Relaxed point defects in HgMg3Te4 (I-42m)

Each is one defect in a periodic cell, named by the atoms that it adds and removes. Nearby atoms may have rearranged, and its site needn't be the most stable one. Unless it was free, the lattice is the bulk crystal's, which may come from another functional.

One Te vacancy (Hg6Mg18Te23, charge +2), relaxed in r2SCAN+rVV10:
47
Lattice="3.2298 -9.6895 -6.4569 3.2298 9.6895 -6.4569 9.6895 -3.2298 6.4569" pbc="T T T"
Mg 6.448 -3.277 -9.769
Mg 10.047 -0.414 -9.25
Mg 6.076 3.601 -9.276
Te 4.814 -4.829 -8.119
Te 7.967 -1.667 -8.072
Te 4.836 1.523 -8.09
Mg 6.866 -6.047 -6.848
Hg 3.275 -3.07 -6.461
Hg 9.703 -3.26 -6.421
Mg 6.477 0.014 -6.438
Mg 12.913 0.011 -6.432
Mg 6.458 6.44 -6.414
Hg 9.682 3.219 -6.32
Te 14.465 -4.882 -4.811
Te 11.308 -1.563 -4.842
Te 4.885 -1.536 -4.787
Te 8.057 1.556 -4.792
Te 4.884 4.823 -4.825
Te 8.056 -4.867 -4.733
Mg 12.86 -3.205 -3.271
Mg 3.208 0.046 -3.251
Mg 9.722 -6.505 -3.231
Mg 6.43 -3.192 -3.225
Mg 9.712 0.004 -3.199
Mg 6.48 3.197 -3.232
Te 11.217 -11.243 -1.703
Te 11.269 -4.818 -1.675
Te 1.685 -1.694 -1.692
Te 8.109 -1.649 -1.662
Te 11.316 1.658 -1.656
Te 8.089 4.825 -1.65
Te 8.098 -8.049 -1.594
Te 4.879 -4.808 -1.582
Te 4.861 1.582 -1.631
Hg 12.504 6.044 -0.458
Mg 9.685 -3.24 -0.041
Hg 6.604 0.015 0.013
Hg 12.887 -0.006 0.005
Mg 9.675 3.207 -0.037
Te 11.337 -8.079 1.554
Te 8.124 -4.794 1.64
Te 11.264 -1.663 1.605
Te 4.826 -1.6 1.576
Te 8.147 1.644 1.658
Mg 9.699 -6.489 3.147
Mg 6.415 -3.245 3.159
Mg 9.728 -0.035 3.194

One Te vacancy (Hg6Mg18Te23, charge -2), relaxed in r2SCAN+rVV10:
47
Lattice="3.2298 -9.6895 -6.4569 3.2298 9.6895 -6.4569 9.6895 -3.2298 6.4569" pbc="T T T"
Mg 6.406 -3.129 -9.733
Te 4.863 -4.884 -8.16
Te 8.073 -1.541 -8.138
Te 4.9 1.594 -8.131
Mg 6.154 -6.745 -6.473
Mg 6.454 -0.014 -6.485
Hg 3.242 3.199 -6.471
Hg 4.214 -8.67 -6.448
Hg 9.489 -3.344 -6.449
Mg 12.941 -0.113 -6.414
Te 14.735 -4.635 -4.95
Te 4.872 -1.652 -4.867
Te 7.826 -5.109 -4.84
Te 11.261 -1.696 -4.785
Te 8.044 1.576 -4.813
Te 4.856 4.888 -4.797
Mg 6.016 -9.144 -3.3
Mg 3.777 -6.961 -3.291
Mg 12.995 -3.31 -3.263
Mg 9.64 -6.533 -3.223
Mg 6.397 -3.319 -3.215
Mg 3.202 -0.111 -3.246
Mg 9.664 -0.036 -3.211
Mg 6.447 3.223 -3.221
Te 11.25 -11.295 -1.679
Te 1.586 -1.659 -1.652
Te 4.775 1.606 -1.675
Te 11.272 1.638 -1.655
Te 8.113 -8.167 -1.567
Te 4.765 -4.853 -1.577
Te 11.269 -4.871 -1.65
Te 8.043 -1.688 -1.624
Te 8.088 4.833 -1.647
Hg 12.839 -6.607 0.027
Hg 6.537 -6.412 -0.008
Mg 9.672 -3.277 0.009
Mg 3.19 -3.161 -0.004
Mg 9.846 3.403 0.015
Hg 6.396 -0.013 0.054
Te 8.139 1.731 1.548
Te 11.253 -1.663 1.643
Te 11.472 -8.388 1.743
Te 8.117 -4.819 1.735
Te 4.587 -1.42 1.719
Mg 9.828 -6.585 3.204
Mg 6.347 -3.097 3.199
Mg 9.59 0.007 3.201

One Te vacancy (Hg6Mg18Te23, charge +1, atomic moments summing to 0.5 μB), relaxed in r2SCAN+rVV10:
47
Lattice="3.2298 -9.6895 -6.4569 3.2298 9.6895 -6.4569 9.6895 -3.2298 6.4569" pbc="T T T"
Mg 6.391 -3.247 -9.79
Mg 9.969 -0.392 -9.374
Mg 6.091 3.493 -9.388
Te 4.786 -4.855 -8.155
Te 7.969 -1.678 -8.084
Te 4.802 1.509 -8.085
Mg 6.695 -6.212 -6.796
Mg 6.467 0 -6.455
Mg 12.891 -0.019 -6.49
Hg 9.698 -3.276 -6.431
Hg 3.523 -9.364 -6.321
Hg 9.665 3.2 -6.345
Te 14.59 -4.773 -4.887
Te 8.009 -4.918 -4.791
Te 4.875 -1.581 -4.828
Te 11.31 -1.594 -4.833
Te 8.042 1.541 -4.786
Te 4.883 4.847 -4.829
Mg 9.698 -6.52 -3.259
Mg 12.895 -3.296 -3.302
Mg 6.418 -3.235 -3.241
Mg 3.181 -0.047 -3.248
Mg 9.7 -0.029 -3.203
Mg 6.457 3.205 -3.234
Te 11.236 -4.835 -1.68
Te 8.08 -1.672 -1.661
Te 4.836 1.557 -1.669
Te 11.296 1.635 -1.661
Te 8.086 4.813 -1.66
Te 11.253 -11.268 -1.648
Te 8.052 -8.076 -1.643
Te 4.845 -4.872 -1.631
Te 1.639 -1.647 -1.628
Hg 12.924 -6.367 -0.023
Mg 3.215 -3.245 -0.032
Mg 9.675 -3.246 -0.025
Hg 6.579 0.034 0.017
Hg 12.877 0.002 0.029
Mg 9.776 3.305 -0.03
Te 11.261 -8.082 1.562
Te 8.106 -4.823 1.634
Te 4.857 -1.658 1.564
Te 11.251 -1.668 1.629
Te 8.167 1.699 1.596
Mg 9.701 -6.444 3.223
Mg 6.474 -3.241 3.223
Mg 9.63 -0.045 3.188

One Te vacancy (Hg6Mg18Te23, charge -1, atomic moments summing to 0.3 μB), loosely relaxed in r2SCAN+rVV10:
47
Lattice="3.2298 -9.6895 -6.4569 3.2298 9.6895 -6.4569 9.6895 -3.2298 6.4569" pbc="T T T"
Mg 6.395 -3.168 -9.768
Mg 6.723 2.851 -9.758
Mg 9.366 0.246 -9.727
Te 4.826 -4.885 -8.188
Te 8.018 -1.602 -8.107
Te 4.856 1.548 -8.121
Mg 6.239 -6.662 -6.588
Hg 9.588 -3.325 -6.455
Mg 12.912 -0.09 -6.482
Mg 6.433 -0.024 -6.455
Hg 3.239 3.235 -6.47
Hg 4.213 -8.663 -6.011
Te 14.751 -4.623 -4.951
Te 7.858 -5.07 -4.884
Te 4.84 -1.659 -4.858
Te 11.272 -1.671 -4.806
Te 8.04 1.571 -4.814
Te 4.88 4.888 -4.823
Mg 9.636 -6.525 -3.268
Mg 12.961 -3.341 -3.284
Mg 6.407 -3.315 -3.248
Mg 3.173 -0.108 -3.248
Mg 9.669 -0.031 -3.213
Mg 6.452 3.229 -3.229
Te 4.773 -4.906 -1.654
Te 11.243 -4.882 -1.67
Te 4.788 1.584 -1.698
Te 11.282 1.648 -1.663
Te 8.108 4.826 -1.654
Te 11.359 -11.317 -1.569
Te 8.054 -8.147 -1.641
Te 8.043 -1.692 -1.647
Te 1.569 -1.541 -1.542
Mg 3.205 -3.186 -0.062
Hg 12.841 -6.581 0.001
Hg 6.51 -6.421 0.027
Mg 9.677 -3.263 -0.012
Hg 6.432 -0.002 0.035
Mg 9.853 3.391 0.017
Te 8.144 1.717 1.548
Te 11.265 -1.656 1.617
Te 11.378 -8.306 1.713
Te 8.117 -4.809 1.71
Te 4.671 -1.504 1.693
Mg 9.582 -0.029 3.184
Mg 9.82 -6.481 3.274
Mg 6.44 -3.1 3.268

One Mg vacancy (Hg6Mg17Te24, charge -2), relaxed in r2SCAN+rVV10:
47
Lattice="3.2298 -9.6895 -6.4569 3.2298 9.6895 -6.4569 9.6895 -3.2298 6.4569" pbc="T T T"
Mg 6.449 -3.241 -9.694
Te 5.017 1.699 -8.265
Te 4.854 -4.847 -8.066
Te 8.046 -1.571 -8.117
Hg 3.35 3.052 -6.555
Mg 6.386 0.066 -6.529
Hg 3.433 -9.598 -6.355
Mg 6.377 -6.521 -6.4
Hg 9.668 -3.187 -6.43
Te 4.877 -1.585 -4.855
Te 8.052 1.602 -4.853
Te 8.028 -4.87 -4.817
Te 14.527 -4.847 -4.832
Te 11.358 -1.581 -4.803
Te 4.863 4.867 -4.845
Te 4.776 -7.908 -4.655
Mg 6.429 -9.628 -3.297
Mg 6.454 3.227 -3.256
Mg 9.666 -6.454 -3.211
Mg 6.379 -3.269 -3.183
Mg 12.995 -3.19 -3.161
Mg 3.232 -0.039 -3.235
Mg 9.688 0.025 -3.246
Te 4.677 -4.93 -1.817
Te 1.626 -1.666 -1.651
Te 8.095 -1.651 -1.658
Te 11.295 -11.285 -1.598
Te 8.089 -8.098 -1.619
Te 11.289 -4.811 -1.643
Te 4.802 1.645 -1.633
Te 11.288 1.618 -1.617
Te 8.087 4.824 -1.636
Hg 6.359 -6.282 -0.117
Mg 3.29 -3.31 -0.09
Mg 9.69 -3.236 0.005
Hg 6.452 -0.015 0.008
Mg 9.718 3.243 -0.006
Mg 9.749 -9.604 0.051
Hg 12.744 -6.55 0.133
Te 8.103 -4.83 1.645
Te 4.803 -1.673 1.633
Te 11.277 -1.638 1.649
Te 8.106 1.655 1.643
Te 11.382 -8.251 1.803
Mg 9.724 -6.543 3.167
Mg 6.485 -3.216 3.249
Mg 9.691 0.004 3.263

One Mg vacancy (Hg6Mg17Te24, charge -1, atomic moments summing to 0.6 μB), relaxed in r2SCAN+rVV10:
47
Lattice="3.2298 -9.6895 -6.4569 3.2298 9.6895 -6.4569 9.6895 -3.2298 6.4569" pbc="T T T"
Mg 6.459 -3.24 -9.706
Te 5.015 1.737 -8.304
Te 4.858 -4.844 -8.08
Te 8.036 -1.566 -8.114
Mg 6.386 0.088 -6.532
Hg 3.344 3.042 -6.545
Hg 3.392 -9.61 -6.363
Mg 6.398 -6.484 -6.411
Hg 9.671 -3.199 -6.44
Te 4.879 -1.575 -4.86
Te 8.046 1.611 -4.857
Te 4.861 4.852 -4.85
Te 8.037 -4.858 -4.81
Te 14.527 -4.846 -4.832
Te 11.341 -1.597 -4.797
Te 4.77 -7.9 -4.686
Mg 6.43 -9.626 -3.251
Mg 9.676 -6.457 -3.217
Mg 6.388 -3.261 -3.185
Mg 12.991 -3.198 -3.158
Mg 3.236 -0.027 -3.235
Mg 9.678 0.023 -3.247
Mg 6.444 3.224 -3.245
Mg 12.95 3.153 -3.22
Te 4.672 -4.937 -1.839
Te 8.093 -1.652 -1.655
Te 11.3 -11.296 -1.619
Te 8.095 -8.082 -1.602
Te 11.29 -4.822 -1.623
Te 1.649 -1.659 -1.63
Te 4.796 1.642 -1.621
Te 11.284 1.603 -1.61
Te 8.086 4.821 -1.64
Hg 6.347 -6.281 -0.103
Mg 3.294 -3.324 -0.066
Mg 9.733 -9.671 0.041
Mg 9.686 -3.233 0.016
Hg 6.457 -0.009 0.007
Mg 9.713 3.244 -0.001
Hg 12.805 -6.538 0.111
Te 8.112 -4.855 1.648
Te 4.794 -1.653 1.634
Te 11.282 -1.637 1.645
Te 8.106 1.653 1.641
Te 11.379 -8.244 1.765
Mg 6.473 -3.226 3.243
Mg 9.694 0.007 3.25

One interstitial Te atom (Hg6Mg18Te25, charge -2), loosely relaxed in r2SCAN+rVV10:
49
Lattice="3.2298 -9.6895 -6.4569 3.2298 9.6895 -6.4569 9.6895 -3.2298 6.4569" pbc="T T T"
Mg 6.427 3.116 -9.767
Mg 6.497 -3.294 -9.584
Te 4.807 -4.974 -8.147
Te 8.16 -1.58 -8.107
Te 4.809 1.551 -8.115
Mg 6.289 6.319 -6.663
Mg 6.511 0.015 -6.523
Mg 6.367 -6.515 -6.429
Hg 9.676 -3.306 -6.374
Hg 9.353 3.606 -6.123
Hg 3.664 9.415 -6.145
Te 4.888 -1.574 -4.897
Te 11.377 -1.579 -4.87
Te 4.8 4.83 -4.851
Te 8.048 -4.986 -4.791
Te 14.571 -4.987 -4.737
Te 7.882 1.606 -4.69
Te 5.115 -8.139 -4.569
Mg 6.442 -3.264 -3.283
Mg 12.899 -3.299 -3.286
Mg 3.217 0.032 -3.305
Mg 9.686 -0.006 -3.307
Mg 9.629 -6.776 -3.207
Mg 6.396 3.32 -3.136
Mg 6.893 -9.653 -3.02
Te 9.755 -9.6 -2.929
Te 4.702 -4.827 -1.788
Te 1.66 -1.721 -1.83
Te 11.367 1.634 -1.81
Te 8.133 5.052 -1.798
Te 11.221 -4.912 -1.735
Te 8.095 -1.664 -1.732
Te 4.735 1.672 -1.657
Te 11.738 -11.598 -1.173
Te 7.785 -7.678 -1.093
Mg 9.892 3.472 -0.337
Mg 9.739 -9.686 -0.161
Hg 12.94 -6.462 -0.081
Mg 9.632 -3.3 -0.097
Hg 12.792 -0.057 0.027
Hg 6.463 0.018 0.018
Te 8.324 1.887 1.207
Te 4.62 -1.785 1.317
Te 11.317 -8.134 1.554
Te 11.128 -1.658 1.621
Te 8.023 -4.557 1.784
Mg 9.673 -6.435 3.01
Mg 9.377 -0.027 3.222
Mg 6.537 -2.742 3.311

One interstitial Te atom (Hg6Mg18Te25, charge -1, atomic moments summing to 0.6 μB), loosely relaxed in r2SCAN+rVV10:
49
Lattice="3.2298 -9.6895 -6.4569 3.2298 9.6895 -6.4569 9.6895 -3.2298 6.4569" pbc="T T T"
Mg 6.417 3.126 -9.764
Mg 6.475 -3.277 -9.629
Te 4.823 -4.946 -8.144
Te 8.128 -1.589 -8.125
Te 4.822 1.555 -8.128
Mg 6.318 6.376 -6.586
Mg 6.398 -6.5 -6.456
Mg 6.509 0.019 -6.529
Hg 9.637 -3.324 -6.429
Mg 12.934 -0.021 -6.406
Hg 9.284 3.681 -6.215
Hg 3.736 9.329 -6.154
Te 4.895 -1.566 -4.905
Te 4.808 4.841 -4.854
Te 8.049 -4.979 -4.795
Te 14.556 -4.953 -4.793
Te 11.318 -1.629 -4.839
Te 7.942 1.624 -4.755
Te 5.069 -8.122 -4.636
Mg 12.907 -3.295 -3.273
Mg 6.463 -3.235 -3.304
Mg 3.242 0.05 -3.323
Mg 9.675 0.005 -3.292
Mg 9.652 -6.72 -3.198
Mg 6.413 3.298 -3.181
Mg 6.798 -9.671 -3.044
Te 9.793 -9.649 -2.601
Te 4.657 -4.746 -1.821
Te 1.695 -1.731 -1.844
Te 11.34 1.634 -1.779
Te 8.126 4.997 -1.779
Te 11.231 -4.897 -1.721
Te 8.082 -1.642 -1.717
Te 4.771 1.666 -1.665
Te 11.792 -11.68 -1.311
Te 7.722 -7.649 -1.243
Mg 9.822 3.401 -0.28
Hg 12.95 -6.444 -0.09
Mg 9.648 -3.271 -0.097
Hg 6.463 0.025 0.013
Hg 12.829 -0.048 -0.003
Te 8.263 1.823 1.315
Te 4.675 -1.725 1.394
Te 11.323 -8.101 1.577
Te 11.169 -1.646 1.602
Te 8.019 -4.619 1.711
Mg 9.641 -6.445 3.043
Mg 9.477 -0.022 3.219
Mg 6.525 -2.853 3.299

One interstitial Hg atom (Hg7Mg18Te24, charge +2), relaxed in r2SCAN+rVV10:
49
Lattice="3.2298 -9.6895 -6.4569 3.2298 9.6895 -6.4569 9.6895 -3.2298 6.4569" pbc="T T T"
Mg 6.458 -3.256 -9.684
Mg 9.62 0.01 -9.684
Mg 6.401 3.205 -9.696
Te 4.856 -4.844 -8.09
Te 8.042 -1.602 -8.122
Te 4.855 1.597 -8.091
Mg 6.374 6.369 -6.602
Mg 6.462 -6.412 -6.489
Mg 6.435 -0.024 -6.514
Hg 3.254 -3.198 -6.43
Hg 9.667 -3.202 -6.448
Mg 12.928 0.012 -6.401
Hg 3.266 3.221 -6.408
Hg 9.374 3.513 -6.15
Hg 3.519 9.372 -6.143
Te 4.888 -7.993 -4.826
Te 8.05 -4.864 -4.84
Te 14.451 -4.894 -4.773
Te 4.885 -1.569 -4.815
Te 11.33 -1.589 -4.843
Te 8.018 1.522 -4.808
Te 4.896 4.889 -4.821
Mg 6.487 -3.208 -3.275
Mg 3.243 0.023 -3.269
Mg 6.461 3.219 -3.251
Hg 9.685 -9.688 -3.166
Mg 9.699 -6.366 -3.236
Mg 12.893 -3.184 -3.211
Mg 9.733 -0.001 -3.236
Mg 12.886 3.165 -3.239
Mg 9.679 6.394 -3.233
Te 4.828 -4.824 -1.725
Te 8.145 -1.67 -1.677
Te 1.628 -1.641 -1.722
Te 4.784 1.678 -1.669
Te 8.056 4.831 -1.657
Te 11.351 -11.352 -1.584
Te 8.032 -8.013 -1.588
Te 11.31 -4.821 -1.638
Te 11.295 1.603 -1.62
Hg 6.472 0.006 -0.237
Mg 9.76 3.311 -0.133
Mg 9.732 -3.229 -0.028
Te 11.296 -8.081 1.627
Te 8.146 -4.8 1.638
Te 4.785 -1.664 1.559
Te 11.28 -1.64 1.625
Te 8.125 1.668 1.582
Mg 9.77 0.004 3.226

Te in place of one Mg atom (Hg6Mg17Te25, charge +1, atomic moments summing to 0.6 μB), relaxed in r2SCAN+rVV10:
48
Lattice="3.2298 -9.6895 -6.4569 3.2298 9.6895 -6.4569 9.6895 -3.2298 6.4569" pbc="T T T"
Hg 6.455 -0.007 -12.906
Mg 6.464 -3.239 -9.688
Te 8.319 -1.795 -8.168
Te 4.686 1.867 -8.154
Te 4.88 -4.862 -8.086
Te 6.092 -0.376 -6.849
Mg 6.459 -6.47 -6.462
Mg 12.903 -0.03 -6.474
Hg 9.891 -3.423 -6.31
Te 8.031 1.586 -4.872
Te 4.878 -8.056 -4.815
Te 8.054 -4.906 -4.802
Te 14.526 -4.859 -4.787
Te 11.34 -1.585 -4.794
Te 4.913 4.92 -4.82
Te 4.684 -1.774 -4.663
Mg 6.532 -9.625 -3.253
Mg 3.32 -6.407 -3.251
Mg 9.667 0.012 -3.257
Mg 6.452 3.214 -3.258
Mg 9.716 -6.463 -3.206
Mg 6.564 -3.245 -3.173
Mg 12.936 -3.217 -3.226
Mg 3.202 0.097 -3.172
Te 11.235 1.698 -1.684
Te 8.151 4.78 -1.698
Te 11.291 -11.277 -1.628
Te 8.12 -8.074 -1.614
Te 4.856 -4.783 -1.634
Te 11.304 -4.8 -1.635
Te 1.644 -1.613 -1.649
Te 8.124 -1.597 -1.625
Te 4.851 1.66 -1.624
Hg 12.767 -6.606 -0.044
Hg 6.465 -6.443 0.02
Mg 3.25 -3.188 -0.032
Mg 9.696 -3.218 -0.018
Hg 6.473 0.013 0.038
Mg 9.697 3.248 0.019
Hg 12.75 0.223 0.153
Te 8.114 -4.793 1.625
Te 4.832 -1.633 1.638
Te 11.259 -1.623 1.646
Te 11.219 -8.16 1.688
Te 8.12 1.66 1.651
Mg 9.692 -6.416 3.224
Mg 6.49 -3.204 3.218
Mg 9.682 0.013 3.247

Mg in place of one Te atom (Hg6Mg19Te23, charge +2), relaxed in r2SCAN+rVV10:
48
Lattice="3.2298 -9.6895 -6.4569 3.2298 9.6895 -6.4569 9.6895 -3.2298 6.4569" pbc="T T T"
Mg 6.477 -3.36 -9.662
Te 7.984 -1.545 -8.176
Te 4.903 1.593 -8.171
Te 4.875 -4.963 -8.028
Hg 9.864 -2.999 -6.699
Hg 3.273 -3.215 -6.491
Mg 6.421 0.011 -6.478
Mg 12.964 -0.051 -6.397
Mg 6.394 6.488 -6.394
Mg 6.374 -6.562 -6.336
Hg 9.692 3.229 -6.266
Te 4.86 4.812 -4.852
Te 14.491 -4.951 -4.757
Te 8.064 -4.86 -4.812
Te 4.857 -1.564 -4.831
Te 11.306 -1.567 -4.79
Te 7.984 1.575 -4.796
Mg 6.249 -9.55 -3.367
Mg 3.325 -6.59 -3.326
Mg 3.23 0.044 -3.265
Mg 9.573 6.467 -3.277
Mg 6.395 -6.519 -3.238
Mg 9.803 -6.463 -3.221
Mg 12.911 -3.226 -3.235
Mg 6.476 -3.109 -3.237
Mg 9.651 0.028 -3.206
Mg 6.373 3.195 -3.187
Te 11.224 -11.283 -1.701
Te 1.672 -1.689 -1.719
Te 11.277 1.663 -1.672
Te 8.086 -8.115 -1.634
Te 4.827 -4.807 -1.641
Te 11.304 -4.81 -1.624
Te 8.103 -1.623 -1.608
Te 4.742 1.621 -1.558
Te 8.081 4.772 -1.647
Hg 12.507 6.014 -0.401
Hg 12.901 -0.01 -0.083
Mg 9.691 -3.235 -0.006
Hg 6.437 -0.021 0.002
Mg 9.666 3.173 0.014
Te 11.388 -8.168 1.603
Te 11.296 -1.641 1.591
Te 8.101 1.587 1.647
Te 8.118 -4.79 1.682
Te 4.704 -1.553 1.651
Mg 9.727 -6.551 3.157
Mg 9.733 -0.031 3.2

Mg in place of one Te atom (Hg6Mg19Te23, charge +4), loosely relaxed in r2SCAN+rVV10:
48
Lattice="3.2298 -9.6895 -6.4569 3.2298 9.6895 -6.4569 9.6895 -3.2298 6.4569" pbc="T T T"
Mg 6.592 -3.265 -9.866
Mg 10.065 -0.333 -9.342
Mg 5.309 4.245 -8.392
Te 4.916 1.456 -8.262
Te 4.994 -4.843 -8.198
Te 8.12 -1.741 -8.119
Mg 6.979 -6.043 -6.782
Hg 9.822 -3.383 -6.499
Hg 3.524 -3.207 -6.461
Mg 6.6 -0.051 -6.542
Hg 9.483 3.404 -6.305
Te 5.007 4.802 -5.004
Te 11.511 -1.618 -4.866
Te 14.601 -4.676 -4.783
Te 4.982 -1.532 -4.835
Te 8.123 1.495 -4.83
Te 8.184 -4.811 -4.705
Mg 14.463 -1.564 -4.734
Mg 9.766 -6.594 -3.301
Mg 3.34 0.024 -3.258
Mg 6.532 3.153 -3.292
Mg 6.482 -3.181 -3.216
Mg 9.854 0.01 -3.243
Mg 12.641 -3.425 -3.01
Te 1.835 -1.892 -1.814
Te 7.942 -7.887 -1.668
Te 4.783 -4.828 -1.727
Te 8.246 -1.651 -1.723
Te 11.504 1.669 -1.705
Te 8.21 4.755 -1.706
Te 4.933 1.586 -1.621
Te 11.357 -11.177 -1.45
Te 11.208 -5.089 -1.466
Hg 12.756 5.909 -0.627
Mg 9.527 -9.359 -0.06
Hg 6.83 0.11 -0.098
Mg 9.68 -3.276 -0.029
Hg 12.851 -0.146 0.029
Mg 9.859 3.271 -0.039
Mg 3.557 -3.159 0.121
Te 11.295 -1.735 1.641
Te 5.08 -1.472 1.617
Te 8.34 1.679 1.637
Te 11.533 -8.342 1.651
Te 8.084 -4.758 1.662
Mg 9.74 -6.52 2.903
Mg 9.801 -0.032 3.239
Mg 6.522 -3.15 3.3

Mg in place of one Te atom (Hg6Mg19Te23, charge +3, atomic moments summing to 0.6 μB), relaxed in r2SCAN+rVV10:
48
Lattice="3.2298 -9.6895 -6.4569 3.2298 9.6895 -6.4569 9.6895 -3.2298 6.4569" pbc="T T T"
Mg 6.588 -3.184 -9.843
Mg 10.094 -0.34 -9.366
Mg 5.305 4.448 -8.4
Te 4.964 1.59 -8.284
Te 4.996 -4.795 -8.197
Te 8.143 -1.69 -8.09
Mg 6.962 -6.042 -6.802
Mg 6.574 0.023 -6.578
Hg 3.448 -3.266 -6.395
Hg 9.838 -3.303 -6.414
Hg 9.493 3.342 -6.324
Mg 14.557 -1.654 -4.903
Te 5.012 -1.541 -4.882
Te 4.996 4.825 -4.948
Te 11.539 -1.592 -4.829
Te 8.109 1.494 -4.796
Te 8.172 -4.818 -4.711
Te 14.632 -4.575 -4.712
Mg 9.812 -6.547 -3.29
Mg 6.502 3.148 -3.262
Mg 6.491 -3.168 -3.208
Mg 3.327 -0.108 -3.24
Mg 9.852 0 -3.221
Mg 12.74 -3.411 -2.964
Te 1.908 -2.076 -1.81
Te 7.942 -7.867 -1.712
Te 4.828 -4.831 -1.704
Te 8.237 -1.635 -1.687
Te 11.488 1.647 -1.668
Te 8.148 4.782 -1.677
Te 4.89 1.551 -1.619
Te 11.36 -11.097 -1.406
Te 11.215 -5.028 -1.437
Hg 12.17 5.336 -1.248
Mg 9.524 -9.377 -0.13
Hg 6.827 0.168 -0.066
Mg 9.687 -3.24 0.018
Hg 12.886 -0.169 0.048
Mg 9.927 3.407 -0.031
Mg 3.615 -3.193 0.184
Te 11.504 -8.373 1.623
Te 8.076 -4.783 1.647
Te 8.388 1.741 1.618
Te 11.318 -1.732 1.708
Te 5.163 -1.511 1.659
Mg 9.731 -6.551 2.896
Mg 9.786 -0.001 3.27
Mg 6.601 -3.172 3.406

Hg in place of one Te atom (Hg7Mg18Te23, charge +2), relaxed in r2SCAN+rVV10:
48
Lattice="3.2298 -9.6895 -6.4569 3.2298 9.6895 -6.4569 9.6895 -3.2298 6.4569" pbc="T T T"
Hg 7.393 0.928 -10.686
Mg 6.442 -3.285 -9.713
Mg 9.863 -0.229 -9.416
Mg 6.248 3.423 -9.426
Te 4.795 -4.841 -8.088
Te 7.992 -1.671 -8.058
Te 4.815 1.557 -8.061
Mg 6.778 -6.135 -6.779
Hg 9.743 -3.3 -6.384
Hg 3.237 -3.094 -6.421
Mg 6.456 -0.002 -6.449
Mg 12.878 0.014 -6.438
Mg 6.466 6.407 -6.426
Hg 9.698 3.232 -6.313
Te 14.461 -4.883 -4.781
Te 11.304 -1.575 -4.818
Te 4.876 -1.546 -4.782
Te 8.043 1.555 -4.804
Te 4.875 4.837 -4.804
Te 8.026 -4.879 -4.74
Mg 9.635 6.469 -3.258
Mg 9.703 -6.499 -3.222
Mg 6.425 -3.197 -3.209
Mg 12.853 -3.206 -3.221
Mg 9.684 -0.001 -3.205
Mg 3.222 0.051 -3.244
Mg 6.463 3.184 -3.234
Te 11.23 -11.227 -1.674
Te 11.258 -4.831 -1.656
Te 1.705 -1.681 -1.665
Te 11.295 1.655 -1.662
Te 8.08 4.811 -1.657
Te 8.076 -8.054 -1.607
Te 4.876 -4.836 -1.598
Te 8.1 -1.652 -1.648
Te 4.857 1.577 -1.612
Hg 12.558 6.092 -0.408
Mg 9.669 -3.25 -0.027
Hg 6.582 -0.014 0.046
Mg 9.665 3.206 -0.045
Hg 12.84 0.055 0.058
Te 11.327 -8.117 1.584
Te 11.258 -1.671 1.614
Te 4.793 -1.605 1.598
Te 8.122 -4.79 1.681
Te 8.139 1.654 1.661
Mg 9.718 -6.496 3.186
Mg 9.725 -0.023 3.196

Hg in place of one Te atom (Hg7Mg18Te23, charge -2), relaxed in r2SCAN+rVV10:
48
Lattice="3.2298 -9.6895 -6.4569 3.2298 9.6895 -6.4569 9.6895 -3.2298 6.4569" pbc="T T T"
Mg 6.403 -3.173 -9.841
Mg 6.802 2.537 -9.658
Mg 9.431 0.225 -9.225
Te 4.814 -4.835 -8.269
Te 7.985 -1.761 -7.993
Te 4.799 1.478 -8.03
Mg 6.599 -6.441 -6.876
Mg 6.42 -0.086 -6.416
Hg 9.763 -3.289 -6.343
Hg 3.076 -8.425 -5.749
Te 14.548 -4.797 -4.972
Te 8.023 -4.955 -4.877
Te 8.151 1.529 -4.928
Te 4.886 4.877 -4.887
Hg 5.729 -7.856 -4.839
Te 4.817 -1.672 -4.794
Te 11.42 -1.643 -4.737
Mg 6.567 3.217 -3.415
Mg 9.634 -6.559 -3.261
Mg 12.954 -3.432 -3.209
Mg 6.42 -3.344 -3.247
Mg 3.107 -0.116 -3.22
Mg 9.68 -0.065 -3.234
Te 4.938 1.567 -1.941
Te 11.136 -11.215 -1.81
Te 4.743 -4.927 -1.685
Te 8.023 -1.688 -1.65
Te 11.275 1.643 -1.714
Te 8.086 4.829 -1.733
Te 11.227 -4.939 -1.615
Te 1.463 -1.451 -1.498
Te 8.238 -8.117 -1.434
Mg 3.147 -3.147 -0.15
Mg 9.727 3.295 -0.073
Hg 6.552 -6.318 -0.045
Mg 9.653 -3.266 -0.034
Hg 6.296 -0.023 0.02
Hg 12.867 0.004 -0.015
Mg 9.862 -9.723 0.132
Hg 12.866 -6.63 0.067
Te 8.059 1.676 1.489
Te 11.227 -1.666 1.612
Te 8.107 -4.766 1.72
Te 4.526 -1.474 1.661
Te 11.466 -8.26 1.879
Mg 6.294 -3.102 3.105
Mg 9.578 0.007 3.127
Mg 9.834 -6.418 3.284
